Relaxed surfaces of SrSn3Se4 (R-3m)

Miller indices refer to the conventional cell with roughly a = 4.3 Å, c = 41.9 Å. A slab's termination, or an adsorbate's site, needn't be the most stable one. Unless it was free, the lattice is the bulk crystal's, which may come from another functional.

A (01-15) slab (24 Se, 18 Sn and 6 Sr atoms), relaxed in r2SCAN+rVV10:
48
Lattice="8.5858 0 0 2.1465 15.3453 0 0 0 25.6036" pbc="T T F"
Sn 6.432 3.915 8.199
Sn 6.474 0.116 8.442
Se 4.446 2.088 8.398
Se 8.48 2.11 8.383
Sn 4.249 14.747 8.477
Se 2.281 12.858 8.823
Se 6.381 12.902 8.935
Sr 8.636 10.883 9.403
Sr 4.324 10.731 9.46
Se 2.115 8.619 9.843
Se 6.554 8.686 9.82
Sn 8.507 6.755 10.369
Sn 4.117 6.472 10.455
Se 2.212 4.421 10.915
Se 6.425 4.427 10.885
Se 2.138 0.223 11.08
Sn 4.228 2.436 11.113
Sn 8.605 2.424 11.074
Se 6.489 0.193 11.172
Sn 6.456 13.678 11.641
Sn 2.154 13.665 11.782
Se 8.59 11.529 12.447
Se 4.317 11.5 12.478
Sr 2.146 9.34 12.802
Sr 6.439 9.34 12.802
Se 8.562 7.181 13.126
Se 4.289 7.152 13.156
Sn 2.139 5.016 13.822
Sn 6.423 5.003 13.963
Se 4.243 3.143 14.431
Sn 2.128 0.911 14.529
Sn 6.504 0.9 14.491
Se 8.595 3.113 14.523
Se 2.081 14.26 14.688
Se 6.453 14.254 14.719
Sn 8.762 12.209 15.149
Sn 4.371 11.926 15.234
Se 6.325 9.995 15.784
Se 2.178 10.062 15.76
Sr 8.555 7.95 16.144
Sr 4.243 7.798 16.201
Se 6.498 5.779 16.668
Se 2.012 5.823 16.781
Sn 8.63 3.934 17.126
Se 2.252 1.226 17.221
Se 6.286 1.247 17.206
Sn 4.259 3.22 17.162
Sn 6.447 14.766 17.405

A (0 1 -1 11) slab (32 Se, 24 Sn and 8 Sr atoms), relaxed in r2SCAN+rVV10:
64
Lattice="8.5858 0 0 2.1465 19.5681 0 0 0 26.0689" pbc="T T F"
Sn 8.539 15.167 8.022
Se 1.965 16.97 8.166
Se 6.574 17.018 8.17
Sn 8.572 18.969 8.428
Sn 2.148 0.056 8.498
Se 4.202 1.902 8.653
Se 8.716 1.93 8.661
Sr 6.469 3.958 8.931
Sr 2.173 4.142 8.972
Se 4.438 6.176 9.418
Se 8.514 6.231 9.39
Sn 6.517 8.083 9.808
Sn 2.074 8.479 9.898
Se 8.7 10.371 10.153
Se 4.206 10.459 10.174
Sn 2.161 12.293 10.519
Sn 6.218 12.539 10.586
Se 4.358 14.526 10.779
Se 8.516 14.647 10.758
Sn 2.084 16.64 10.891
Sn 6.376 16.591 10.906
Se 4.268 18.923 11.208
Se 8.64 18.859 11.264
Sr 4.306 1.453 11.67
Sr 8.606 1.493 11.691
Se 6.44 3.64 11.923
Se 2.192 3.676 11.948
Sn 4.336 5.603 12.193
Sn 8.611 5.638 12.355
Se 2.132 7.835 12.683
Se 6.483 7.825 12.672
Sn 8.586 9.938 13.006
Sn 4.293 9.918 13.063
Se 2.161 12.021 13.386
Se 6.396 12.031 13.397
Sn 4.268 14.217 13.714
Sn 8.543 14.252 13.876
Se 2.101 16.179 14.121
Se 6.438 16.215 14.146
Sr 4.272 18.362 14.378
Sr 8.573 18.402 14.399
Se 4.239 0.997 14.805
Se 8.611 0.932 14.861
Sn 2.209 3.216 15.178
Sn 6.503 3.265 15.163
Se 4.363 5.208 15.311
Se 8.521 5.329 15.289
Sn 6.66 7.316 15.483
Sn 2.132 7.562 15.55
Se 8.673 9.397 15.895
Se 4.179 9.484 15.916
Sn 2.219 11.376 16.171
Sn 6.362 11.772 16.261
Se 4.365 13.624 16.679
Se 8.441 13.68 16.651
Sr 2.12 15.713 17.097
Sr 6.409 15.897 17.138
Se 4.163 17.926 17.408
Se 8.677 17.953 17.416
Sn 8.584 0.232 17.571
Sn 4.306 0.886 17.641
Se 6.305 2.837 17.899
Se 2.328 2.885 17.903
Sn 4.34 4.689 18.047

A (0001) slab (8 Se, 6 Sn and 2 Sr atoms), relaxed in r2SCAN+rVV10:
16
Lattice="4.2929 0 0 0 7.4356 0 0 0 29.4387" pbc="T T F"
Sn 0 7.395 7.988
Se 0 5.107 9.307
Se 2.146 1.167 9.368
Sn 2.146 6.107 10.922
Sn 0 2.352 11.31
Se 0 0.058 12.868
Se 2.146 3.663 12.89
Sr 2.146 1.239 14.719
Sr 0 4.957 14.719
Se 2.146 6.251 16.549
Se 0 2.421 16.571
Sn 0 0.127 18.129
Sn 2.146 3.807 18.517
Se 2.146 1.312 20.071
Se 0 4.807 20.132
Sn 0 2.519 21.451
